Relaxed surfaces of NaRbTeO3 (P21/c)

Miller indices refer to the conventional cell with roughly a = 5.3 Å, b = 11.0 Å, c = 7.2 Å, beta = 92.3°. A slab's termination, or an adsorbate's site, needn't be the most stable one. Unless it was free, the lattice is the bulk crystal's, which may come from another functional.

A (011) slab (8 Na, 24 O, 8 Rb and 8 Te atoms), relaxed in r2SCAN+rVV10 with the first 20 atoms held:
48
Lattice="5.4544 0 0 -0.3994 13.0648 0 0 0 26.8923" pbc="T T F"
O 4.479 3.521 11.143
Rb 4.177 6.544 11.507
O 4.279 9.354 11.607
Na 1.197 8.844 11.728
O 1.996 10.989 12.006
Te 3.852 11.142 11.965
Rb 1.477 0.577 12.361
O 2.195 3.249 12.805
O 4.236 1.28 12.912
Te 4.052 3.152 12.929
Te 1.403 5.932 13.963
O 1.218 7.804 13.981
O 3.259 5.835 14.087
Rb 3.978 8.507 14.531
Te 1.203 11.008 14.927
O 3.059 11.16 14.887
Na 4.257 0.24 15.165
O 0.776 12.795 15.286
Rb 1.277 2.54 15.386
O 0.976 5.563 15.749
Te 1.779 2.101 8.045
O 3.613 1.858 8.101
Rb 4.372 4.59 8.313
O 1.637 3.923 8.427
O 3.458 7.284 8.805
Te 1.603 7.167 8.885
Rb 1.375 11.695 9.24
O 1.167 8.944 9.272
Na 4.287 9.319 9.344
O 1.326 1.435 9.736
Na 4.453 1.267 10.131
O 4.076 11.789 10.21
O 1.399 6.464 10.612
Na 1.376 3.899 10.754
Na 4.079 5.185 16.139
O 4.056 2.62 16.28
O 0.979 10.36 16.683
Na 1.002 7.817 16.761
O 4.128 7.65 17.156
Na 0.768 12.83 17.548
O 4.287 0.14 17.621
Rb 3.68 10.454 17.652
Te 3.852 1.917 18.007
O 1.996 1.801 18.088
O 3.817 5.161 18.466
Rb 1.083 4.494 18.579
Te 3.675 6.983 18.847
O 1.841 7.226 18.791

A (001) slab (8 Na, 24 O, 8 Rb and 8 Te atoms), relaxed in r2SCAN+rVV10:
48
Lattice="5.4544 0 0 0 10.8943 0 0 0 31.5317" pbc="T T F"
Te 1.567 10.135 8.189
O 3.41 10.295 8.179
O 1.112 0.611 9.376
O 1.375 8.714 9.402
Rb 4.129 7.984 9.551
Na 4.29 0.734 9.721
Rb 1.435 2.833 10.813
Na 1.203 9.979 11.413
O 3.202 6.061 11.501
Te 1.363 6.326 11.603
O 4.166 2.318 11.668
O 4.256 10.341 11.662
O 2.008 0.82 12.738
O 1.26 7.813 12.728
Te 3.871 0.859 12.834
O 0.936 4.998 12.852
Na 4.053 4.488 12.997
Rb 3.987 8.1 13.409
Rb 1.051 2.731 14.51
Na 1.004 6.347 14.931
O 4.052 5.849 15.083
Te 1.216 10.001 15.16
O 3.076 10.149 15.168
O 3.809 3.012 15.307
O 1.046 8.459 16.225
O 0.804 0.402 16.449
Te 3.639 4.554 16.372
O 1.779 4.702 16.363
Na 3.851 0.9 16.601
Rb 3.804 8.178 17.022
Rb 0.869 2.653 18.122
Na 0.802 9.935 18.535
Te 0.984 6.306 18.698
O 3.919 10.445 18.68
O 3.596 2.366 18.803
O 2.847 6.267 18.794
Te 3.492 0.879 19.928
O 0.6 4.894 19.87
O 0.69 7.765 19.864
O 1.653 0.614 20.031
Na 3.653 4.531 20.118
Rb 3.421 8.28 20.719
Na 0.566 6.181 21.811
Rb 0.726 2.536 21.981
O 3.481 3.267 22.13
O 3.744 6.059 22.156
Te 3.288 4.688 23.343
O 1.445 4.848 23.353

A (032) slab (20 Na, 60 O, 20 Rb and 20 Te atoms), relaxed in r2SCAN+rVV10 with the first 72 atoms held:
120
Lattice="5.4544 0 0 -1.1981 30.7045 0 0 0 31.6312" pbc="T T F"
O 0.976 5.318 12.832
O 1.018 10.133 12.796
Rb 0.678 17.657 13.045
O 1.397 20.365 12.956
Rb 1.277 2.282 13.067
O 3.88 13.304 13.144
Te 3.453 15.128 13.146
Te 3.253 20.294 13.097
O 1.596 14.987 13.215
O 0.419 25.061 13.217
Na 4.058 5.096 13.306
Na 3.059 30.688 13.301
Na 0.997 7.716 13.358
Na 0.798 12.828 13.363
O 3.438 18.455 13.447
O 2.261 28.53 13.449
Te 0.404 28.389 13.518
O -0.023 30.212 13.52
Rb 3.778 10.53 13.597
Te 0.604 23.222 13.567
Rb 3.179 25.859 13.619
O 2.46 23.151 13.707
O 4.08 7.494 13.832
O 4.037 2.679 13.868
O 0.177 23.211 15.39
O 0.22 28.026 15.355
O 1.796 7.553 15.515
Rb 1.077 4.846 15.603
Rb 0.478 20.175 15.626
O 4.279 0.493 15.703
Te 3.852 2.316 15.704
Te 3.652 7.482 15.656
O 1.996 2.175 15.774
O 0.819 12.25 15.776
Na 1.197 0.017 15.922
Na 3.459 17.876 15.86
Na 3.259 22.988 15.865
Na 0.199 25.609 15.917
O 3.837 5.643 16.005
O 2.66 15.718 16.007
Te 1.003 10.41 16.126
Te 0.804 15.577 16.077
O 0.377 17.4 16.078
Rb 3.578 13.047 16.178
Rb 2.979 28.422 16.155
O 2.86 10.34 16.266
O 3.238 20.571 16.426
O 3.281 25.387 16.391
O 0.576 10.399 17.949
O 0.619 15.214 17.914
O 0.997 25.446 18.074
Rb 0.878 7.363 18.185
Rb 0.279 22.738 18.162
Te 2.854 25.375 18.214
O 3.48 18.385 18.262
O 1.197 20.068 18.333
Te 3.053 20.209 18.263
O 0.02 30.142 18.335
Na 3.858 5.064 18.418
Na 3.658 10.177 18.423
Na 0.598 12.797 18.475
Na 0.398 17.909 18.48
Te 1.203 2.765 18.636
O 3.059 2.906 18.566
O 0.776 4.588 18.637
O 3.038 23.536 18.564
Rb 3.978 0.235 18.737
Rb 3.379 15.611 18.714
Te 0.205 28.303 18.684
O 2.061 28.232 18.825
O 3.68 12.575 18.95
O 3.637 7.76 18.985
Rb 0.494 27.937 7.861
Rb 3.551 20.774 8.311
O 2.611 23.501 8.272
Te 0.756 23.42 8.387
Te 0.974 18.261 8.517
O 0.814 20.12 8.526
O 0.331 25.239 8.501
Na 3.452 25.567 8.513
O 2.811 18.054 8.62
O 3.234 27.877 8.589
O 0.563 22.989 10.197
O 0.526 17.939 10.308
Rb 0.964 15.086 10.383
O 1.147 27.893 10.532
Te 3.002 27.971 10.452
Na 3.65 17.887 10.725
O 3.051 10.68 10.841
Na 0.568 20.588 10.814
O 3.421 26.174 10.809
Rb 4.027 7.973 10.872
Na 0.379 25.747 10.903
Te 1.443 5.504 11.031
O 1.305 7.365 10.967
Te 1.2 10.543 10.969
O 0.749 12.363 11.029
Na 3.882 12.773 10.953
Rb 3.337 23.298 11.036
O 3.273 5.263 11.161
O 3.672 15.412 11.298
O 3.68 20.322 11.273
O 0.991 2.478 20.489
O -0.226 28.375 20.507
O 1.383 12.631 20.62
Na 0.777 5.13 20.825
O 3.908 5.533 20.755
Te 3.459 7.354 20.812
O 3.349 10.526 20.813
Te 3.213 12.387 20.75
Na 2.938 28.32 20.849
O 1.608 7.218 20.943
Rb 0.629 9.924 20.909
Na 1.027 0.038 21.087
Rb 3.707 2.815 21.393
O 2.925 30.676 21.535
Rb -0.008 27.597 23.129
O 2.732 28.364 23.149
O 0.645 30.33 23.195
Te 2.489 30.212 23.303

A (010) slab (4 Na, 12 O, 4 Rb and 4 Te atoms), relaxed in r2SCAN+rVV10:
24
Lattice="5.4544 0 0 -0.3994 7.2113 0 0 0 26.7619" pbc="T T F"
Rb 1.343 0.329 7.9
O 4.087 0.905 8.393
Te 3.827 2.348 9.576
O 1.971 2.327 9.665
Na 3.894 6.504 10.052
O 0.754 6.265 10.346
O 4.239 1.407 11.149
O 3.06 4.866 11.315
Te 1.199 4.817 11.449
Na 1.201 1.146 11.497
O 1.005 5.653 13.115
Rb 3.983 3.172 13.383
Rb 3.784 6.778 13.379
O 1.205 2.047 13.647
Te 1.399 1.211 15.313
Na 1.001 4.752 15.265
O 3.26 1.26 15.447
O 4.039 5.013 15.613
O 0.954 2.659 16.416
Na 4.094 2.898 16.71
O 1.772 5.932 17.097
Te 3.628 5.953 17.186
O 3.887 4.511 18.369
Rb 1.143 3.935 18.862

A (011) slab (12 Na, 36 O, 12 Rb and 12 Te atoms), relaxed in r2SCAN+rVV10 with the first 30 atoms held:
72
Lattice="5.4544 0 0 -0.3994 13.0648 0 0 0 32.9056" pbc="T T F"
O 2.195 3.249 12.805
O 4.236 1.28 12.912
Te 4.052 3.152 12.929
Te 1.403 5.932 13.963
O 1.218 7.804 13.981
O 3.259 5.835 14.087
Rb 3.978 8.507 14.531
Te 1.203 11.008 14.927
O 3.059 11.16 14.887
Na 4.257 0.24 15.165
O 0.776 12.795 15.286
Rb 1.277 2.54 15.386
O 0.976 5.563 15.749
O 4.037 2.772 16.248
Na 4.058 5.253 16.171
Na 0.997 7.812 16.735
O 1.018 10.292 16.657
O 4.08 7.501 17.157
Rb 3.778 10.524 17.52
O 4.279 0.269 17.62
Na 0.798 12.825 17.741
O 1.996 1.905 18.019
Te 3.852 2.057 17.978
Rb 1.077 4.558 18.374
O 1.796 7.23 18.818
O 3.837 5.261 18.925
Te 3.652 7.133 18.942
Te 1.003 9.912 19.977
O 0.819 11.784 19.994
O 2.86 9.815 20.101
Te 1.783 2.08 8.043
O 3.619 1.848 8.107
Rb 4.366 4.584 8.303
O 1.63 3.902 8.416
O 3.444 7.284 8.827
Te 1.589 7.157 8.913
Rb 1.413 11.669 9.186
O 1.149 8.917 9.364
Na 4.29 9.291 9.454
O 1.331 1.414 9.735
Na 4.465 1.278 10.133
O 4.146 11.656 10.163
O 1.391 6.395 10.613
Na 1.377 3.894 10.748
O 4.482 3.539 11.145
Rb 4.156 6.486 11.479
Na 1.212 8.881 11.8
O 4.24 9.314 11.781
O 2 11.056 11.921
Te 3.861 11.146 11.953
Rb 1.469 0.586 12.373
Rb 3.586 12.479 20.532
Te 1.194 1.919 20.952
O 3.055 2.008 20.985
O 0.815 3.751 21.124
Na 3.843 4.183 21.106
Rb 0.899 6.578 21.426
O 0.573 9.526 21.76
Na 3.678 9.171 22.157
O 3.664 6.67 22.293
O 0.909 1.409 22.742
Na 0.59 11.787 22.772
O 3.724 11.65 23.17
Na 0.765 3.774 23.452
O 3.906 4.148 23.542
Rb 3.642 1.396 23.72
Te 3.466 5.907 23.993
O 1.611 5.78 24.078
O 3.425 9.163 24.49
Rb 0.689 8.481 24.603
O 1.436 11.217 24.799
Te 3.272 10.985 24.863
